Relaxed surfaces of RhB (P63/mmc)

Miller indices refer to the conventional cell with roughly a = 3.4 Å, c = 4.1 Å. A slab's termination, or an adsorbate's site, needn't be the most stable one. Unless it was free, the lattice is the bulk crystal's, which may come from another functional.

A (10-12) slab (12 B and 12 Rh atoms), relaxed in RPBE:
24
Lattice="3.3918 0 0 0 7.2071 0 0 0 23.4148" pbc="T T F"
Rh 1.696 6.878 7.322
B 0 1.031 7.474
B 1.696 4.695 7.593
Rh 1.696 2.519 7.708
Rh 0 4.518 8.77
B 0 2.305 9.007
B 1.696 5.975 9.155
Rh 0 0.157 9.508
Rh 1.696 2.204 10.577
B 0 3.579 10.819
B 1.696 0.037 10.902
Rh 1.696 5.013 11.084
Rh 0 7.055 12.331
B 0 4.823 12.513
B 1.696 1.282 12.596
Rh 0 2.656 12.838
Rh 1.696 4.704 13.907
B 0 6.092 14.259
B 1.696 2.556 14.408
Rh 1.696 0.343 14.645
Rh 0 2.342 15.707
B 0 0.166 15.822
B 1.696 3.83 15.941
Rh 0 5.19 16.093

A (10-12) slab with CO added as an adsorbate (24 B, 1 C, 1 O and 24 Rh atoms), relaxed in RPBE with the first 24 atoms held:
50
Lattice="6.7836 0 0 0 7.2071 0 0 0 23.4148" pbc="T T F"
Rh 1.696 6.878 6.072
Rh 5.088 6.878 6.072
B 0 1.031 6.224
B 3.392 1.031 6.224
B 1.696 4.695 6.343
B 5.088 4.695 6.343
Rh 1.696 2.519 6.458
Rh 5.088 2.519 6.458
Rh 0 4.518 7.52
Rh 3.392 4.518 7.52
B 0 2.305 7.757
B 3.392 2.305 7.757
B 1.696 5.975 7.905
B 5.088 5.975 7.905
Rh 0 0.157 8.258
Rh 3.392 0.157 8.258
Rh 1.696 2.204 9.327
Rh 5.088 2.204 9.327
B 0 3.579 9.569
B 3.392 3.579 9.569
B 1.696 0.037 9.652
B 5.088 0.037 9.652
Rh 1.696 5.013 9.834
Rh 5.088 5.013 9.834
Rh 0 7.054 11.075
Rh 3.392 7.052 11.078
B 0 4.819 11.237
B 1.698 1.284 11.346
B 5.086 1.284 11.346
B 3.392 4.839 11.288
Rh 0 2.648 11.572
Rh 3.392 2.677 11.59
Rh 1.65 4.705 12.676
Rh 5.134 4.705 12.676
B 0 6.107 13.003
B 3.392 6.062 12.998
B 1.701 2.536 13.146
B 5.082 2.536 13.146
Rh 1.692 0.322 13.377
Rh 5.091 0.322 13.377
Rh 0 2.304 14.431
Rh 3.392 2.299 14.456
B 0 0.127 14.567
B 3.392 0.125 14.552
B 1.714 3.782 14.681
B 5.069 3.782 14.681
Rh 3.392 5.146 14.829
Rh 0 5.151 14.99
C 0 5.253 16.912
O 0 5.368 18.06

A (10-12) slab with CO added as an adsorbate (24 B, 1 C, 1 O and 24 Rh atoms), relaxed in RPBE with the first 24 atoms held:
50
Lattice="6.7836 0 0 0 7.2071 0 0 0 23.4148" pbc="T T F"
Rh 1.696 6.878 6.072
Rh 5.088 6.878 6.072
B 0 1.031 6.224
B 3.392 1.031 6.224
B 1.696 4.695 6.343
B 5.088 4.695 6.343
Rh 1.696 2.519 6.458
Rh 5.088 2.519 6.458
Rh 0 4.518 7.52
Rh 3.392 4.518 7.52
B 0 2.305 7.757
B 3.392 2.305 7.757
B 1.696 5.975 7.905
B 5.088 5.975 7.905
Rh 0 0.157 8.258
Rh 3.392 0.157 8.258
Rh 1.696 2.204 9.327
Rh 5.088 2.204 9.327
B 0 3.579 9.569
B 3.392 3.579 9.569
B 1.696 0.037 9.652
B 5.088 0.037 9.652
Rh 1.696 5.013 9.834
Rh 5.088 5.013 9.834
Rh 0 7.041 11.088
Rh 3.392 7.063 11.076
B 1.691 1.276 11.339
B 5.093 1.276 11.339
B 0 4.827 11.26
B 3.392 4.839 11.28
Rh 0 2.655 11.574
Rh 3.392 2.668 11.593
Rh 1.68 4.719 12.658
Rh 5.104 4.719 12.657
B 3.392 6.101 13.004
B 1.704 2.557 13.13
B 5.08 2.557 13.129
B 0 6.182 13.13
Rh 1.689 0.343 13.384
Rh 5.096 0.343 13.384
Rh 0 2.38 14.425
B 3.393 0.158 14.547
Rh 3.393 2.328 14.454
B 1.719 3.791 14.68
B 5.066 3.791 14.68
B 0 0.234 14.771
Rh 3.392 5.165 14.823
Rh 0 5.108 14.9
C 0.001 6.816 16.184
O 0.002 6.76 17.363
